Relaxed surfaces of Ag2Al2TeSe3 (C2)

Miller indices refer to the conventional cell with roughly a = 12.7 Å, b = 6.1 Å, c = 6.2 Å, beta = 117.8°. A slab's termination, or an adsorbate's site, needn't be the most stable one. Unless it was free, the lattice is the bulk crystal's, which may come from another functional.

A (101) slab (8 Ag, 8 Al, 12 Se and 4 Te atoms), relaxed in RPBE with the first 16 atoms held:
32
Lattice="6.1792 0 0 0 16.8036 0 0 0 21.1897" pbc="T T F"
Se 4.735 10.916 9.345
Al 3.221 8.995 9.435
Ag 3.09 0.672 9.529
Se 4.5 6.903 9.522
Ag 3.09 13.135 9.516
Te 4.886 15.305 9.522
Al 3.221 4.812 9.609
Se 4.735 2.891 9.7
Se 1.645 4.816 11.49
Al 0.132 2.894 11.58
Se 1.41 0.803 11.667
Ag 0 7.034 11.661
Te 1.796 9.205 11.667
Ag 0 11.375 11.674
Se 1.645 13.594 11.845
Al 0.132 15.515 11.754
Se 1.851 0.199 7.093
Te 2.239 4.633 7.172
Se 1.546 12.997 7.242
Se 1.772 9.092 7.514
Ag 0.672 2.493 7.948
Ag 0.335 6.349 7.949
Al 0.795 15.186 7.96
Al 0.624 11.012 8.172
Al 3.713 13.498 13.018
Ag 3.424 1.357 13.241
Ag 3.761 5.213 13.241
Al 3.884 9.323 13.229
Se 4.861 15.418 13.676
Se 4.636 11.513 13.948
Te 5.329 3.073 14.018
Se 4.941 7.507 14.097

A (101) slab (8 Ag, 8 Al, 12 Se and 4 Te atoms), relaxed in RPBE with the first 16 atoms held:
32
Lattice="6.1792 0 0 0 16.8036 0 0 0 21.1897" pbc="T T F"
Se 1.851 0.199 5.843
Te 2.239 4.633 5.922
Se 1.546 12.997 5.992
Se 1.772 9.092 6.264
Ag 0.672 2.493 6.698
Ag 0.335 6.349 6.699
Al 0.795 15.186 6.71
Al 0.624 11.012 6.922
Se 4.735 10.916 8.095
Al 3.221 8.995 8.185
Ag 3.09 0.672 8.279
Se 4.5 6.903 8.272
Ag 3.09 13.135 8.266
Te 4.886 15.305 8.272
Se 4.735 2.891 8.45
Al 3.221 4.812 8.359
Se 1.664 4.814 10.295
Se 1.405 0.794 10.424
Te 1.775 9.116 10.397
Al 0.02 2.93 10.466
Ag 6.082 11.241 10.533
Se 1.565 13.49 10.522
Al 0.129 15.567 10.523
Ag 5.923 6.83 10.63
Al 3.635 13.44 11.697
Ag 3.488 1.142 12.002
Al 3.813 9.293 12.007
Ag 3.694 5.197 12.1
Se 4.794 15.363 12.402
Se 4.539 11.49 12.738
Te 5.218 3.022 12.873
Se 4.835 7.503 12.994

A (101) slab with H added as an adsorbate (8 Ag, 8 Al, 1 H, 12 Se and 4 Te atoms, net moment 1 μB), relaxed in RPBE with the first 16 atoms held:
33
Lattice="6.1792 0 0 0 16.8036 0 0 0 21.1897" pbc="T T F"
Se 1.851 0.199 5.843
Te 2.239 4.633 5.922
Se 1.546 12.997 5.992
Se 1.772 9.092 6.264
Ag 0.672 2.493 6.698
Ag 0.335 6.349 6.699
Al 0.795 15.186 6.71
Al 0.624 11.012 6.922
Se 4.735 10.916 8.095
Al 3.221 8.995 8.185
Ag 3.09 0.672 8.279
Se 4.5 6.903 8.272
Ag 3.09 13.135 8.266
Te 4.886 15.305 8.272
Se 4.735 2.891 8.45
Al 3.221 4.812 8.359
Se 1.623 4.797 10.253
Al 0.021 2.844 10.435
Te 1.808 9.205 10.403
Se 1.371 0.761 10.483
Se 1.642 13.549 10.513
Ag 6.003 6.967 10.609
Ag 6.097 11.394 10.609
Al 0.08 15.453 10.578
Ag 3.595 0.935 12.025
Ag 3.486 5.54 11.957
Al 3.844 9.426 12.044
Al 3.149 13.581 12.486
Se 4.81 15.396 12.495
Te 4.958 3.19 12.717
Se 4.58 11.539 12.785
Se 4.843 7.529 12.971
H 2.284 13.74 13.811

A (101) slab with H added as an adsorbate (8 Ag, 8 Al, 1 H, 12 Se and 4 Te atoms, net moment 1 μB), relaxed in RPBE with the first 16 atoms held:
33
Lattice="6.1792 0 0 0 16.8036 0 0 0 21.1897" pbc="T T F"
Se 1.851 0.199 5.843
Te 2.239 4.633 5.922
Se 1.546 12.997 5.992
Se 1.772 9.092 6.264
Ag 0.672 2.493 6.698
Ag 0.335 6.349 6.699
Al 0.795 15.186 6.71
Al 0.624 11.012 6.922
Se 4.735 10.916 8.095
Al 3.221 8.995 8.185
Ag 3.09 0.672 8.279
Se 4.5 6.903 8.272
Ag 3.09 13.135 8.266
Te 4.886 15.305 8.272
Se 4.735 2.891 8.45
Al 3.221 4.812 8.359
Se 1.625 4.802 10.253
Al 0.028 2.849 10.433
H 4.752 12.865 10.372
Se 1.394 0.77 10.471
Te 1.822 9.241 10.453
Ag 6.01 6.984 10.606
Se 1.64 13.511 10.594
Al 0.124 15.466 10.593
Ag 6.143 11.345 11.138
Al 3.854 13.327 11.637
Ag 3.6 0.9 12.017
Ag 3.504 5.498 11.966
Al 3.844 9.41 12.144
Se 4.849 15.358 12.52
Te 4.971 3.148 12.721
Se 4.863 7.487 12.985
Se 4.315 11.469 13.224

A (101) slab with H added as an adsorbate (8 Ag, 8 Al, 1 H, 12 Se and 4 Te atoms, net moment 0.3 μB), relaxed in RPBE with the first 16 atoms held:
33
Lattice="6.1792 0 0 0 16.8036 0 0 0 21.1897" pbc="T T F"
Se 1.851 0.199 5.843
Te 2.239 4.633 5.922
Se 1.546 12.997 5.992
Se 1.772 9.092 6.264
Ag 0.672 2.493 6.698
Ag 0.335 6.349 6.699
Al 0.795 15.186 6.71
Al 0.624 11.012 6.922
Se 4.735 10.916 8.095
Al 3.221 8.995 8.185
Ag 3.09 0.672 8.279
Se 4.5 6.903 8.272
Ag 3.09 13.135 8.266
Te 4.886 15.305 8.272
Se 4.735 2.891 8.45
Al 3.221 4.812 8.359
Se 1.51 4.896 10.181
Se 1.441 0.787 10.428
Al 0.036 2.888 10.434
Te 1.887 9.261 10.474
Se 1.586 13.476 10.532
Al 0.155 15.537 10.523
Ag 5.799 7.418 10.609
Ag 5.984 11.317 10.633
Al 3.796 13.414 11.551
Al 4.211 9.483 11.732
Ag 3.208 4.059 11.846
Ag 3.585 1.005 12.02
Se 4.842 15.377 12.412
Te 5.347 2.947 12.92
H 3.665 6.877 12.904
Se 4.491 11.575 12.935
Se 4.88 7.661 13.233

A (101) slab with H added as an adsorbate (8 Ag, 8 Al, 1 H, 12 Se and 4 Te atoms, net moment 0.3 μB), relaxed in RPBE with the first 16 atoms held:
33
Lattice="6.1792 0 0 0 16.8036 0 0 0 21.1897" pbc="T T F"
Se 1.851 0.199 5.843
Te 2.239 4.633 5.922
Se 1.546 12.997 5.992
Se 1.772 9.092 6.264
Ag 0.672 2.493 6.698
Ag 0.335 6.349 6.699
Al 0.795 15.186 6.71
Al 0.624 11.012 6.922
Se 4.735 10.916 8.095
Al 3.221 8.995 8.185
Ag 3.09 0.672 8.279
Se 4.5 6.903 8.272
Ag 3.09 13.135 8.266
Te 4.886 15.305 8.272
Se 4.735 2.891 8.45
Al 3.221 4.812 8.359
Se 1.536 4.861 10.172
Al 0.1 2.847 10.352
Te 1.77 9.303 10.401
Se 1.412 0.746 10.468
Se 1.584 13.429 10.535
Al 0.137 15.45 10.546
Ag 5.813 11.433 10.641
Ag 5.635 7.494 10.688
Al 3.871 13.299 11.475
Ag 3.034 5.936 11.942
Ag 3.584 0.787 11.977
Al 3.893 9.379 11.977
H 4.154 4.174 12.465
Se 4.861 15.282 12.462
Te 5.208 2.866 12.81
Se 4.418 11.475 13.009
Se 4.616 7.489 13.182

A (101) slab (8 Ag, 8 Al, 12 Se and 4 Te atoms), relaxed in RPBE with the first 16 atoms held:
32
Lattice="6.1792 0 0 0 16.8036 0 0 0 21.1897" pbc="T T F"
Se 1.851 0.199 5.843
Te 2.239 4.633 5.922
Se 1.546 12.997 5.992
Se 1.772 9.092 6.264
Ag 0.672 2.493 6.698
Ag 0.335 6.349 6.699
Al 0.795 15.186 6.71
Al 0.624 11.012 6.922
Se 4.735 10.916 8.095
Al 3.221 8.995 8.185
Ag 3.09 0.672 8.279
Se 4.5 6.903 8.272
Ag 3.09 13.135 8.266
Te 4.886 15.305 8.272
Se 4.735 2.891 8.45
Al 3.221 4.812 8.359
Se 1.664 4.82 10.295
Se 1.395 0.79 10.418
Te 1.782 9.125 10.398
Al 0.019 2.935 10.464
Se 1.566 13.484 10.521
Al 0.124 15.558 10.524
Ag 5.918 6.841 10.628
Ag 6.069 11.239 10.552
Al 3.631 13.448 11.705
Ag 3.434 1.227 12.005
Al 3.825 9.305 12.001
Ag 3.7 5.205 12.093
Se 4.792 15.368 12.399
Se 4.529 11.5 12.754
Te 5.234 3.031 12.879
Se 4.849 7.517 12.992
